Relaxed crystal structures

Y3SbSe2 (Immm), relaxed in r2SCAN:
{"group": "Immm", "cell": {"a": 4.188, "b": 5.938, "c": 12.512}, "sites": [["Y", "2a", 0, 0, 0], ["Y", "4i", 0, 0, 0.3265], ["Sb", "2d", 0.5, 0, 0.5], ["Se", "4j", 0.5, 0, 0.1652]]}

Y3SbSe2 (P-3m1), relaxed in r2SCAN:
{"group": "P-3m1", "cell": {"a": 4.193, "c": 10.182}, "sites": [["Sb", "1a", 0, 0, 0], ["Y", "2d", "1/3", "2/3", 0.1791], ["Se", "2d", "1/3", "2/3", 0.6588], ["Y", "1b", 0, 0, 0.5]]}

La3RhSe2 (C2/m), relaxed in r2SCAN:
{"group": "C2/m", "cell": {"a": 7.429, "b": 12.724, "c": 7.722, "beta": 110.47}, "sites": [["Rh", "4g", 0, 0.169, 0], ["Se", "2b", 0, 0.5, 0], ["Se", "2c", 0, 0, 0.5], ["Se", "4h", 0, 0.6591, 0.5], ["La", "4i", 0.2189, 0, 0.2274], ["La", "8j", 0.242, 0.3223, 0.2332]]}
